Relaxed crystal structures

Al2VO4 (R-3m), relaxed in r2SCAN:
{"group": "R-3m", "cell": {"a": 3.02, "c": 28.484}, "sites": [["V", "3a", 0, 0, 0], ["Al", "6c", 0, 0, 0.2311], ["O", "6c", 0, 0, 0.2913], ["O", "6c", 0, 0, 0.1211]]}

V2SiO4 (Pnma), relaxed in r2SCAN:
{"group": "Pbnm", "cell": {"a": 4.865, "b": 10.43, "c": 6.022}, "sites": [["V", "4a", 0, 0, 0], ["V", "4c", 0.9941, 0.2716, 0.25], ["Si", "4c", 0.428, 0.0946, 0.25], ["O", "4c", 0.7602, 0.095, 0.25], ["O", "4c", 0.2059, 0.449, 0.25], ["O", "8d", 0.2779, 0.1615, 0.0346]]}
